Relaxed point defects in Cd3ZnTe4 (I-42m)

Each is one defect in a periodic cell, named by the atoms that it adds and removes. Nearby atoms may have rearranged, and its site needn't be the most stable one. Unless it was free, the lattice is the bulk crystal's, which may come from another functional.

Na in place of one Cd atom (Cd17NaTe24Zn6, charge +1), relaxed in r2SCAN+rVV10:
48
Lattice="3.2043 -9.6129 -6.395 3.2043 9.6129 -6.395 9.6129 -3.2043 6.395" pbc="T T T"
Na 6.444 0.011 -11.866
Cd 6.45 -3.21 -9.548
Cd 6.322 3.252 -9.458
Cd 9.616 -0.089 -9.418
Te 4.959 -1.458 -7.976
Te 7.91 -4.954 -7.874
Te 7.922 1.549 -7.902
Te 11.396 -1.526 -7.819
Te 4.863 4.99 -7.836
Cd 9.609 -3.189 -6.439
Zn 6.416 0.044 -6.354
Zn 6.738 -6.132 -5.92
Te 7.95 -1.509 -4.88
Te 7.939 -8.07 -4.798
Te 4.792 -4.891 -4.84
Te 11.3 -4.836 -4.836
Te 4.842 1.534 -4.828
Te 11.271 1.67 -4.8
Te 8.049 4.869 -4.803
Te 14.158 -1.281 -4.7
Te 5.135 7.711 -4.673
Cd 3.066 -0.143 -3.43
Cd 9.635 -6.443 -3.202
Cd 6.368 -3.155 -3.248
Cd 9.678 -0.018 -3.243
Cd 6.397 3.252 -3.234
Cd 12.813 -3.127 -3.144
Te 1.03 0.998 -1.766
Te 11.829 5.419 -1.736
Te 11.149 -8.184 -1.615
Te 8.034 -4.752 -1.65
Te 4.617 -1.674 -1.643
Te 8.136 1.733 -1.617
Te 11.088 -1.673 -1.503
Cd 12.939 -6.511 -0.269
Cd 6.286 0.087 -0.266
Zn 9.538 -3.256 -0.104
Cd 12.827 -0.013 -0.052
Cd 6.42 -6.381 -0.026
Zn 3.341 -3.253 0.042
Zn 9.565 -9.461 0.074
Zn 9.276 2.815 0.417
Te 11.182 -4.86 1.184
Te 7.937 -1.643 1.216
Te 11.172 1.583 1.64
Cd 9.447 -0.181 3.034
Cd 9.779 -6.309 3.108
Cd 6.476 -3.047 3.131

Na in place of one Cd atom (Cd47NaTe64Zn16, charge -1), relaxed in r2SCAN+rVV10:
128
Lattice="0 -12.8172 -12.7899 -12.8172 0 -12.7899 12.8172 0 -12.7899" pbc="T T T"
Te 1.531 -11.293 -33.526
Cd -3.201 -9.615 -31.977
Cd 3.197 -9.623 -31.977
Te -1.516 -11.301 -30.453
Te 4.89 -11.295 -30.447
Te 1.524 -7.93 -30.449
Cd -3.205 -12.814 -28.781
Cd -0.003 -9.611 -28.783
Cd 6.42 -9.622 -28.769
Cd 3.195 -6.401 -28.767
Te -4.732 -11.143 -27.113
Te 1.678 -11.139 -27.116
Te 8.102 -11.132 -27.111
Te -1.676 -8.087 -27.113
Te 4.726 -8.093 -27.121
Te 1.682 -4.721 -27.112
Cd 6.434 -12.813 -25.571
Zn -3.206 -9.612 -25.588
Zn 3.204 -9.612 -25.583
Cd -6.406 -6.406 -25.557
Cd -0.004 -6.385 -25.569
Zn 9.608 -9.6 -25.542
Zn 3.212 -3.217 -25.543
Te 4.727 -11.135 -24.052
Te 1.68 -8.09 -24.053
Te -1.693 -4.711 -24.054
Te -8.098 -11.126 -24.05
Te -1.684 -11.132 -24.048
Te 11.084 -11.078 -24.013
Te -4.718 -8.097 -24.041
Te 8.071 -8.068 -24.045
Te 4.749 -4.748 -24.045
Te 1.737 -1.73 -24.022
Cd 3.207 -12.812 -22.376
Cd 9.616 -12.783 -22.394
Cd -6.412 -9.621 -22.382
Cd 0.004 -9.611 -22.374
Cd 6.415 -9.612 -22.379
Cd 12.789 -9.613 -22.39
Cd -3.192 -6.397 -22.388
Cd 3.205 -6.406 -22.381
Cd 0.037 -3.199 -22.4
Cd 6.408 -3.206 -22.38
Cd 3.207 -0.037 -22.393
Te -4.878 -11.289 -20.711
Te 1.524 -11.294 -20.71
Te 7.925 -11.295 -20.71
Te -7.933 -7.933 -20.717
Te -1.527 -7.934 -20.715
Te 4.881 -7.937 -20.717
Te 11.296 -7.924 -20.71
Te -4.882 -4.882 -20.718
Te 1.524 -4.891 -20.713
Te 7.938 -4.882 -20.716
Te -1.524 -1.526 -20.738
Te 4.897 -1.525 -20.708
Cd -3.191 -9.621 -19.158
Cd 3.206 -9.613 -19.165
Zn -6.407 -6.408 -19.189
Zn 0.002 -6.406 -19.193
Zn 6.41 -6.411 -19.194
Cd -9.623 -3.193 -19.157
Cd -3.193 -3.194 -19.188
Cd 3.203 -3.204 -19.186
Cd 9.613 -3.205 -19.166
Zn 0.002 0 -19.215
Te 4.899 -11.302 -17.664
Te -4.886 -7.927 -17.653
Te 1.521 -7.913 -17.666
Te 7.932 -7.934 -17.664
Te -7.928 -4.889 -17.653
Te -1.521 -4.888 -17.659
Te 4.887 -4.888 -17.665
Te 11.298 -4.902 -17.664
Te -4.886 -1.523 -17.659
Te 1.519 -1.518 -17.662
Te 7.92 -1.518 -17.663
Te -1.516 -11.296 -17.632
Cd 3.2 -12.782 -15.971
Cd 0.04 -9.608 -15.973
Cd 6.409 -9.616 -15.994
Cd -3.192 -6.415 -15.977
Cd 3.205 -6.407 -15.989
Cd 9.613 -6.411 -15.991
Cd -6.417 -3.192 -15.979
Cd 0.004 -3.205 -15.993
Cd 6.406 -3.202 -15.994
Cd 12.777 -3.204 -15.973
Cd 3.207 -0.002 -15.99
Cd 9.616 -0.035 -15.973
Te 1.745 -11.071 -14.354
Te -1.68 -8.094 -14.319
Te 4.763 -8.057 -14.336
Te 8.058 -4.758 -14.338
Te -4.724 -4.724 -14.331
Te 1.678 -4.729 -14.322
Te -8.099 -1.684 -14.321
Te -1.676 -1.678 -14.326
Te 4.734 -1.674 -14.322
Te 11.081 -1.735 -14.35
Na 0.004 -12.804 -12.798
Zn 3.234 -9.592 -12.836
Cd -6.408 -6.408 -12.791
Cd 0.007 -6.43 -12.778
Zn -3.202 -3.206 -12.793
Zn 3.208 -3.204 -12.797
Zn 9.59 -3.221 -12.842
Cd -6.431 -0.002 -12.781
Cd 0.001 0 -12.779
Te 1.698 -8.104 -11.261
Te -1.677 -4.726 -11.262
Te 4.721 -4.718 -11.251
Te -4.724 -1.683 -11.263
Te 1.686 -1.684 -11.257
Te 8.103 -1.69 -11.263
Cd -3.202 -6.411 -9.59
Cd 3.197 -6.414 -9.595
Cd -0.002 -3.205 -9.583
Cd 6.417 -3.192 -9.595
Cd -3.206 -0.003 -9.587
Te 1.53 -4.881 -7.923
Te -1.523 -1.523 -7.919
Te 4.881 -1.528 -7.923
Zn 0.001 -6.409 -6.4
Zn -6.407 0 -6.398
Zn 0 0.001 -6.374
Zn 6.409 0.001 -6.4
Te 1.517 -1.52 -4.843

Cu in place of one Zn atom (Cd48CuTe64Zn15, charge -1), relaxed in r2SCAN+rVV10:
128
Lattice="0 -12.8172 -12.7899 -12.8172 0 -12.7899 12.8172 0 -12.7899" pbc="T T T"
Cd 3.17 -12.771 -35.136
Cd 0.045 -9.645 -35.139
Te 1.485 -11.329 -33.464
Cd 3.172 -9.645 -32.01
Zn 0.003 -6.433 -31.976
Cd -3.164 -9.649 -31.915
Te -1.472 -11.348 -30.483
Te 4.884 -11.295 -30.441
Te 1.524 -7.94 -30.435
Cd -9.607 -12.815 -28.77
Cd -3.174 -12.776 -28.808
Cd -0.041 -9.657 -28.803
Cd -6.4 -9.611 -28.777
Cd 6.4 -9.625 -28.783
Cd -3.202 -6.42 -28.773
Cd 3.195 -6.422 -28.781
Cd -0.001 -3.21 -28.771
Te -4.732 -11.146 -27.109
Te 1.687 -11.147 -27.129
Te 8.089 -11.136 -27.111
Te -1.669 -8.091 -27.108
Te 4.732 -8.09 -27.111
Te 1.684 -4.732 -27.111
Zn -9.608 -9.61 -25.579
Zn -3.206 -9.613 -25.589
Zn 3.197 -9.628 -25.598
Zn 9.623 -9.624 -25.572
Cd -6.407 -6.411 -25.571
Cd 0 -6.411 -25.571
Cd 6.409 -6.412 -25.571
Zn -3.203 -3.209 -25.577
Zn 3.2 -3.199 -25.575
Cd 0.001 0 -25.544
Te -8.091 -11.137 -24.051
Te -1.681 -11.136 -24.056
Te 4.727 -11.131 -24.051
Te 1.69 -8.099 -24.055
Te -1.676 -4.728 -24.051
Te 4.727 -4.727 -24.05
Te 11.133 -11.132 -24.033
Te -4.721 -8.097 -24.045
Te 8.095 -8.095 -24.049
Te 1.691 -1.689 -24.037
Cd -6.415 -9.612 -22.379
Cd 0 -9.61 -22.385
Cd 6.422 -9.626 -22.372
Cd -9.612 -6.418 -22.38
Cd -3.204 -6.402 -22.382
Cd 3.199 -6.406 -22.378
Cd 9.623 -6.42 -22.373
Cd -6.4 -3.207 -22.379
Cd 6.398 -3.195 -22.371
Cd -0.037 -3.172 -22.345
Cd -3.166 -0.046 -22.344
Te -4.886 -11.297 -20.716
Te 1.528 -11.292 -20.719
Te 7.947 -11.29 -20.721
Te -7.932 -7.934 -20.708
Te -1.523 -7.934 -20.716
Te 4.886 -7.937 -20.724
Te 11.289 -7.944 -20.719
Te -4.883 -4.886 -20.711
Te 1.533 -4.883 -20.723
Te 7.934 -4.885 -20.724
Te -1.478 -1.485 -20.673
Te 4.873 -1.531 -20.721
Cd -3.208 -9.611 -19.178
Cd 3.21 -9.609 -19.174
Zn -6.407 -6.41 -19.186
Zn 0 -6.393 -19.19
Zn 6.411 -6.412 -19.191
Cd -9.607 -3.209 -19.178
Cd -3.167 -3.17 -19.228
Cd 9.609 -3.211 -19.174
Zn -6.385 -0.001 -19.19
Cu 0.008 -0.002 -19.187
Zn 6.388 -0.002 -19.191
Cd 3.168 -3.174 -19.129
Te -1.52 -11.298 -17.652
Te 4.896 -11.302 -17.657
Te 1.518 -7.926 -17.656
Te 7.932 -7.93 -17.661
Te -1.524 -4.884 -17.652
Te 4.892 -4.893 -17.664
Te 11.302 -4.896 -17.656
Te -4.881 -1.529 -17.652
Te 1.477 -1.477 -17.691
Te 7.924 -1.519 -17.657
Te -4.888 -7.93 -17.647
Te -7.928 -4.893 -17.648
Cd 0.002 -9.609 -15.981
Cd -3.194 -6.4 -15.991
Cd 3.206 -6.4 -15.986
Cd -6.399 -3.197 -15.994
Cd 0.039 -3.17 -16.019
Cd 6.407 -3.213 -15.988
Cd 3.185 -0.055 -16.017
Cd 9.609 -0.004 -15.98
Te 1.679 -11.14 -14.316
Te -1.683 -8.089 -14.321
Te 4.731 -8.088 -14.327
Te -4.731 -4.733 -14.322
Te 1.673 -4.732 -14.321
Te 8.093 -4.733 -14.323
Te -8.085 -1.684 -14.322
Te -1.683 -1.683 -14.335
Te 4.741 -1.679 -14.315
Te 11.141 -1.679 -14.316
Cd 0.001 -6.409 -12.783
Zn -3.198 -3.199 -12.804
Zn 3.208 -3.21 -12.799
Cd -6.409 0.001 -12.78
Cd 0.003 -0.002 -12.81
Cd 6.416 -0.003 -12.777
Te 1.68 -8.092 -11.264
Te -1.689 -4.725 -11.261
Te 4.725 -4.727 -11.255
Te -4.724 -1.691 -11.261
Te 1.686 -1.687 -11.265
Te 8.098 -1.682 -11.258
Cd 0.003 -3.211 -9.594
Cd -3.208 0.001 -9.597
Cd 3.21 -0.003 -9.596
Te 1.525 -4.89 -7.923
Te -1.526 -1.528 -7.929
Te 4.89 -1.523 -7.925
Zn 0.001 -0.001 -6.399
Te 1.522 -1.521 -4.863

Cu in place of one Zn atom (Cd48CuTe64Zn15, charge +1, atomic moments summing to 1.4 μB), relaxed in r2SCAN+rVV10:
128
Lattice="0 -12.8172 -12.7899 -12.8172 0 -12.7899 12.8172 0 -12.7899" pbc="T T T"
Cd 3.189 -12.804 -35.139
Cd 0.009 -9.629 -35.141
Te 1.488 -11.333 -33.462
Cd 3.196 -9.616 -31.983
Cd -3.205 -9.616 -31.946
Te -1.503 -11.323 -30.515
Te 4.892 -11.296 -30.451
Te 1.52 -7.926 -30.447
Cd -3.194 -12.796 -28.806
Cd -0.02 -9.633 -28.804
Cd 3.204 -6.406 -28.77
Te -4.732 -11.138 -27.122
Te 1.679 -11.142 -27.131
Te 8.092 -11.141 -27.113
Te -1.681 -8.092 -27.122
Te 4.729 -8.089 -27.114
Te 1.676 -4.725 -27.111
Cd 6.409 -12.816 -25.573
Zn -3.202 -9.619 -25.589
Zn 3.203 -9.617 -25.588
Zn 9.614 -9.618 -25.574
Cd 0.003 -6.412 -25.574
Cd 6.407 -6.409 -25.568
Zn 3.202 -3.202 -25.574
Cd 0 -0.002 -25.566
Te -1.683 -11.135 -24.053
Te 4.724 -11.135 -24.051
Te -4.725 -8.097 -24.061
Te 1.685 -8.098 -24.052
Te -8.102 -11.133 -24.044
Te 11.135 -11.14 -24.034
Te 8.093 -8.094 -24.048
Te -1.684 -4.721 -24.047
Te 4.724 -4.725 -24.047
Te 1.681 -1.682 -24.034
Cd -6.403 -9.617 -22.382
Cd 0.001 -9.617 -22.38
Cd 6.408 -9.614 -22.376
Cd -3.203 -6.418 -22.385
Cd 3.206 -6.411 -22.379
Cd 9.61 -6.407 -22.379
Cd -0.013 -3.194 -22.352
Cd 6.408 -3.205 -22.377
Cd -3.192 -0.02 -22.349
Te -4.882 -11.295 -20.721
Te 1.525 -11.293 -20.719
Te 7.934 -11.291 -20.716
Te -7.932 -7.932 -20.726
Te -1.524 -7.936 -20.721
Te 4.882 -7.937 -20.72
Te 11.286 -7.934 -20.716
Te -4.888 -4.889 -20.727
Te 1.531 -4.887 -20.716
Te 7.934 -4.883 -20.719
Te -1.483 -1.489 -20.669
Te 4.883 -1.531 -20.715
Zn 6.405 -12.815 -19.19
Cd -3.201 -9.618 -19.18
Cd 3.203 -9.614 -19.179
Zn -6.41 -6.41 -19.181
Zn 0.002 -6.411 -19.191
Zn 6.407 -6.41 -19.195
Cd -3.2 -3.2 -19.198
Cd 3.204 -3.207 -19.158
Cd 9.613 -3.204 -19.18
Cu 0 -0.002 -19.184
Te -1.519 -11.3 -17.657
Te 4.885 -11.298 -17.658
Te -4.884 -7.932 -17.657
Te 1.519 -7.931 -17.657
Te 7.92 -7.923 -17.658
Te -7.932 -4.886 -17.657
Te -1.52 -4.889 -17.661
Te 4.894 -4.897 -17.657
Te 11.295 -4.888 -17.657
Te -4.889 -1.521 -17.663
Te 1.503 -1.502 -17.728
Te 7.929 -1.521 -17.657
Cd -6.406 -9.612 -15.983
Cd 0.001 -9.616 -15.989
Cd 6.405 -9.612 -15.994
Cd -3.204 -6.409 -15.981
Cd 3.203 -6.411 -15.992
Cd 9.612 -6.411 -15.993
Cd -6.411 -3.203 -15.983
Cd 0.014 -3.183 -16.017
Cd 6.411 -3.207 -15.995
Cd 3.194 -0.019 -16.016
Te 1.676 -11.141 -14.323
Te -1.679 -8.095 -14.322
Te 4.725 -8.09 -14.327
Te -4.731 -4.731 -14.324
Te 1.677 -4.727 -14.336
Te 8.088 -4.732 -14.328
Te -8.093 -1.679 -14.322
Te -1.679 -1.675 -14.342
Te 4.729 -1.683 -14.333
Te 11.139 -1.679 -14.323
Zn 3.201 -9.616 -12.797
Cd -0.005 -6.408 -12.784
Cd 6.407 -6.411 -12.79
Zn -3.205 -3.201 -12.799
Zn 3.197 -3.201 -12.8
Zn 9.614 -3.206 -12.798
Cd -6.411 -0.002 -12.782
Cd 0 0 -12.789
Te 1.681 -8.102 -11.255
Te -1.686 -4.722 -11.263
Te 4.72 -4.726 -11.272
Te -4.725 -1.684 -11.261
Te 1.681 -1.684 -11.263
Te 8.099 -1.688 -11.255
Cd 3.198 -6.403 -9.594
Cd -0.003 -3.202 -9.59
Cd 6.398 -3.204 -9.593
Cd -3.202 -0.002 -9.592
Cd 3.199 0.001 -9.591
Te 1.522 -4.884 -7.931
Te -1.526 -1.525 -7.929
Te 4.881 -1.524 -7.931
Zn -0.004 -6.408 -6.4
Cd 3.199 -3.201 -6.39
Zn -6.406 -0.003 -6.402
Zn 0 -0.001 -6.401
Te 1.518 -1.519 -4.866
Cd -0.001 -3.203 -3.199
Cd -3.202 -0.002 -3.198
Cd 3.202 0 -3.197

Cu in place of one Zn atom (Cd48CuTe64Zn15, atomic moments summing to 0.7 μB), loosely relaxed in r2SCAN+rVV10:
128
Lattice="0 -12.8172 -12.7899 -12.8172 0 -12.7899 12.8172 0 -12.7899" pbc="T T T"
Cd 0.001 -12.816 -38.358
Cd 3.185 -12.79 -35.159
Cd 0.024 -9.633 -35.159
Te 1.466 -11.352 -33.496
Cu 0.008 -12.816 -31.962
Cd 3.172 -9.647 -31.993
Zn -0.002 -6.419 -31.981
Cd -3.175 -9.636 -31.934
Te -1.49 -11.327 -30.489
Te 4.885 -11.301 -30.446
Te 1.519 -7.937 -30.445
Cd -3.179 -12.781 -28.788
Cd -0.029 -9.64 -28.789
Cd 6.405 -9.618 -28.776
Cd 3.2 -6.414 -28.774
Te -4.733 -11.136 -27.113
Te 1.689 -11.137 -27.122
Te 8.092 -11.137 -27.115
Te -1.675 -8.085 -27.113
Te 4.733 -8.087 -27.113
Te 1.681 -4.727 -27.115
Cd 0.004 -12.815 -25.588
Cd 6.413 -12.815 -25.572
Zn -3.202 -9.613 -25.589
Zn 3.206 -9.617 -25.586
Cd 0.005 -6.409 -25.572
Cd 6.41 -6.408 -25.568
Te -8.095 -11.131 -24.056
Te -1.681 -11.133 -24.055
Te 4.731 -11.131 -24.05
Te -4.723 -8.091 -24.054
Te 1.69 -8.094 -24.052
Te 8.095 -8.092 -24.051
Te -1.68 -4.72 -24.052
Te 1.689 -1.684 -24.051
Te 11.135 -11.131 -24.05
Te 4.726 -4.724 -24.05
Cd 3.207 -12.815 -22.385
Cd -6.406 -9.615 -22.385
Cd 0.003 -9.611 -22.384
Cd 6.42 -9.619 -22.373
Cd -3.199 -6.408 -22.386
Cd 3.203 -6.404 -22.377
Cd 9.619 -6.416 -22.374
Cd -0.016 -3.179 -22.365
Cd 6.401 -3.198 -22.372
Cd -3.179 -0.022 -22.367
Te -4.883 -11.294 -20.721
Te 1.528 -11.29 -20.72
Te 7.949 -11.288 -20.721
Te -7.938 -7.938 -20.716
Te -1.52 -7.931 -20.718
Te 4.887 -7.934 -20.724
Te 11.292 -7.942 -20.72
Te -4.876 -4.877 -20.716
Te 1.531 -4.876 -20.722
Te 7.935 -4.882 -20.724
Te -1.459 -1.459 -20.703
Te 4.874 -1.527 -20.722
Zn 6.424 -12.81 -19.193
Cd -3.201 -9.615 -19.183
Cd 3.209 -9.608 -19.179
Zn -6.407 -6.408 -19.181
Zn 0.005 -6.396 -19.192
Zn 6.412 -6.409 -19.194
Cd -3.168 -3.165 -19.205
Cd 9.612 -3.208 -19.18
Zn 6.4 -0.005 -19.195
Cd 3.182 -3.18 -19.146
Te -1.518 -11.298 -17.657
Te 4.894 -11.297 -17.66
Te -4.883 -7.931 -17.654
Te 1.521 -7.924 -17.659
Te 7.932 -7.927 -17.666
Te -7.93 -4.886 -17.654
Te -1.515 -4.877 -17.657
Te 4.893 -4.89 -17.667
Te 11.3 -4.891 -17.659
Te -4.877 -1.515 -17.656
Te 1.498 -1.491 -17.697
Te 7.928 -1.52 -17.661
Cd 3.208 -12.813 -15.988
Cd 0.003 -9.609 -15.99
Cd 6.417 -9.607 -15.996
Cd -3.196 -6.4 -15.986
Cd 3.209 -6.4 -15.995
Cd 9.613 -6.415 -15.993
Cd -6.4 -3.196 -15.987
Cd 0.032 -3.175 -16
Cd 6.407 -3.209 -15.997
Cd 3.192 -0.037 -16
Cd 9.611 -0.002 -15.989
Te 1.68 -11.137 -14.326
Te -1.677 -8.088 -14.325
Te 4.733 -8.084 -14.334
Te -4.728 -4.729 -14.324
Te 1.68 -4.732 -14.325
Te 8.091 -4.73 -14.333
Te -8.086 -1.677 -14.326
Te -1.684 -1.683 -14.327
Te 4.74 -1.681 -14.321
Te 11.14 -1.678 -14.326
Zn -3.201 -9.614 -12.79
Zn 3.209 -9.609 -12.803
Cd -0.001 -6.406 -12.784
Cd 6.411 -6.407 -12.792
Zn -9.611 -3.202 -12.791
Zn -3.203 -3.202 -12.792
Zn 3.204 -3.203 -12.799
Zn 9.614 -3.206 -12.8
Cd -6.407 0 -12.783
Te 1.686 -8.095 -11.266
Te -1.686 -4.727 -11.26
Te 4.726 -4.725 -11.265
Te -4.727 -1.686 -11.259
Te 1.686 -1.683 -11.263
Te 8.1 -1.684 -11.262
Cd 3.201 -6.405 -9.595
Cd 0 -3.204 -9.593
Cd 6.408 -3.199 -9.594
Cd -3.203 0 -9.597
Te 1.524 -4.884 -7.927
Te -1.526 -1.526 -7.93
Te 4.889 -1.52 -7.927
Cd 3.204 -3.2 -6.392
Zn 0.001 0.001 -6.403
Te 1.52 -1.518 -4.866
Cd -0.001 -3.206 -3.2

Tl in place of one Zn atom (Cd18Te24TlZn5, charge +1), relaxed in r2SCAN+rVV10:
48
Lattice="3.2043 -9.6129 -6.395 3.2043 9.6129 -6.395 9.6129 -3.2043 6.395" pbc="T T T"
Cd 6.463 -3.267 -9.662
Te 4.779 -1.641 -8.059
Te 8.047 1.631 -8.048
Te 7.921 -4.892 -7.915
Te 11.298 -1.531 -7.927
Te 4.89 4.892 -7.925
Zn 6.4 -6.418 -6.387
Cd 9.656 -3.25 -6.44
Tl 6.406 -0.005 -6.407
Zn 12.809 -0.009 -6.394
Zn 6.404 6.405 -6.386
Te 7.947 -7.921 -4.882
Te 4.89 -4.864 -4.884
Te 11.287 -4.911 -4.87
Te 14.337 -1.527 -4.877
Te 11.307 1.517 -4.862
Te 7.931 4.89 -4.862
Te 4.881 7.937 -4.884
Te 8.043 -1.626 -4.745
Te 4.783 1.616 -4.736
Cd 6.469 -9.661 -3.259
Cd 3.158 -6.355 -3.256
Cd 12.762 -3.164 -3.26
Cd 9.609 -6.418 -3.194
Cd 12.81 3.205 -3.19
Cd 6.361 -3.25 -3.139
Cd 3.134 -0.056 -3.136
Cd 9.68 0.041 -3.142
Cd 6.467 3.242 -3.143
Te 11.111 -8.12 -1.545
Te 8.116 -4.726 -1.525
Te 4.725 -1.683 -1.508
Te 11.152 -1.699 -1.509
Te 1.662 1.69 -1.515
Te 8.106 1.673 -1.517
Te 11.13 4.72 -1.534
Cd 12.749 -6.454 0.018
Zn 9.608 -3.201 0.014
Cd 6.42 -0.002 0.002
Cd 12.791 0.043 -0.037
Zn 9.619 3.211 0
Cd 12.801 6.403 -0.014
Cd 6.459 -6.364 0.05
Te 11.124 -4.736 1.532
Te 8.09 -1.687 1.529
Te 11.114 1.668 1.522
Cd 6.418 -3.207 3.195
Cd 9.606 -0.013 3.195

Tl in place of one Zn atom (Cd48Te64TlZn15, charge -1), relaxed in r2SCAN+rVV10:
128
Lattice="0 -12.8172 -12.7899 -12.8172 0 -12.7899 12.8172 0 -12.7899" pbc="T T T"
Cd 3.072 -12.695 -35.02
Cd 0.141 -9.766 -35.003
Te 1.315 -11.532 -33.246
Cd 3.083 -9.77 -32.041
Zn 0.017 -6.436 -31.953
Te 4.917 -11.274 -30.45
Te 1.585 -7.925 -30.449
Te -1.594 -11.019 -30.34
Cd -9.6 -12.801 -28.758
Cd -6.4 -9.611 -28.767
Cd -3.185 -6.427 -28.767
Cd 0.005 -3.202 -28.763
Cd 3.33 -12.789 -28.692
Cd -3.244 -12.62 -28.702
Cd 0.05 -9.505 -28.707
Te 1.7 -11.134 -27.097
Te 8.107 -11.136 -27.1
Te -1.695 -8.069 -27.05
Te 4.753 -8.086 -27.1
Te 1.695 -4.724 -27.103
Te -4.821 -11.107 -26.989
Zn -9.59 -9.64 -25.554
Zn 3.219 -9.617 -25.574
Cd -6.393 -6.422 -25.555
Cd 0.022 -6.412 -25.556
Cd 6.429 -12.808 -25.544
Zn -3.206 -9.611 -25.534
Cd 0.002 -0.012 -25.526
Te -1.701 -4.764 -24.085
Te -8.13 -11.155 -23.97
Te -1.664 -11.146 -24.038
Te 4.741 -11.126 -24.03
Te 11.187 -11.084 -24.031
Te -4.74 -8.108 -24.012
Te 1.702 -8.097 -24.033
Te 8.117 -8.092 -24.048
Te 4.737 -4.711 -24.049
Te 1.747 -1.651 -24.041
Cd 9.585 -12.777 -22.478
Cd 0.046 -3.251 -22.488
Cd -3.185 -12.813 -22.359
Cd 0.009 -9.615 -22.368
Cd 6.432 -9.608 -22.363
Cd -3.19 -6.424 -22.381
Cd 3.214 -6.398 -22.371
Cd -6.401 -3.205 -22.371
Cd -6.419 -9.627 -22.343
Cd -9.602 -6.45 -22.346
Te -1.623 -1.64 -20.982
Te 11.345 -7.926 -20.751
Te 4.903 -1.487 -20.755
Te -4.868 -11.297 -20.701
Te 1.54 -11.292 -20.705
Te 7.962 -11.286 -20.718
Te -7.984 -8.02 -20.657
Te -1.514 -7.939 -20.702
Te 4.898 -7.928 -20.714
Te -4.971 -4.995 -20.745
Te 1.535 -4.874 -20.722
Te 7.951 -4.879 -20.715
Cd -3.264 -3.277 -19.35
Cd -3.191 -9.626 -19.16
Cd 3.224 -9.609 -19.165
Cd 9.597 -9.52 -19.215
Zn -6.455 -6.49 -19.156
Zn -0.001 -6.385 -19.178
Zn 6.433 -6.406 -19.181
Cd -9.592 -3.209 -19.158
Cd 3.313 -3.246 -19.218
Cd 9.628 -3.208 -19.155
Zn -6.368 -0.004 -19.178
Zn 6.408 -0.007 -19.178
Tl -1.172 -1.199 -17.983
Te 4.908 -11.301 -17.651
Te 1.529 -7.927 -17.656
Te -1.489 -4.838 -17.66
Te -4.818 -1.494 -17.663
Te -1.501 -11.306 -17.641
Te -4.85 -7.928 -17.634
Te 7.918 -7.911 -17.638
Te -7.889 -4.875 -17.635
Te 4.925 -4.924 -17.634
Te 11.313 -4.897 -17.642
Te 7.942 -1.522 -17.646
Te 1.826 -1.634 -17.524
Cd -6.384 -9.608 -15.985
Cd 0.027 -9.62 -15.976
Cd -9.579 -6.394 -15.977
Cd -3.153 -6.369 -15.995
Cd 3.226 -6.425 -15.974
Cd -6.344 -3.162 -16.001
Cd 6.408 -3.199 -15.98
Cd 9.625 -0.006 -15.973
Cd 0.203 -3.276 -15.897
Te -1.659 -1.668 -14.369
Te 1.686 -11.149 -14.301
Te -1.661 -8.081 -14.329
Te 4.737 -8.106 -14.295
Te 8.082 -4.752 -14.332
Te -4.706 -4.72 -14.322
Te -8.057 -1.675 -14.333
Te 4.778 -1.711 -14.254
Te 11.146 -1.682 -14.306
Te 1.728 -4.853 -14.191
Zn -3.167 -9.616 -12.791
Cd -6.389 -6.399 -12.763
Zn -9.595 -3.18 -12.803
Zn -3.169 -3.174 -12.82
Zn 3.241 -3.237 -12.751
Zn 9.6 -3.226 -12.815
Cd 0.007 -0.019 -12.787
Cd -0.003 -6.501 -12.656
Cd -6.461 -0.027 -12.679
Te -1.671 -4.703 -11.255
Te -4.686 -1.685 -11.25
Te 1.704 -1.691 -11.252
Te 8.076 -1.714 -11.284
Te 1.702 -8.178 -11.179
Te 4.741 -4.764 -11.22
Cd -3.176 -6.401 -9.59
Cd -6.391 -3.188 -9.589
Cd 0.029 -3.208 -9.569
Cd 3.217 -0.001 -9.581
Te 1.542 -4.891 -7.906
Te -1.507 -1.528 -7.909
Te 4.9 -1.521 -7.913
Zn 0.023 -0.007 -6.384
Te 1.542 -1.523 -4.847
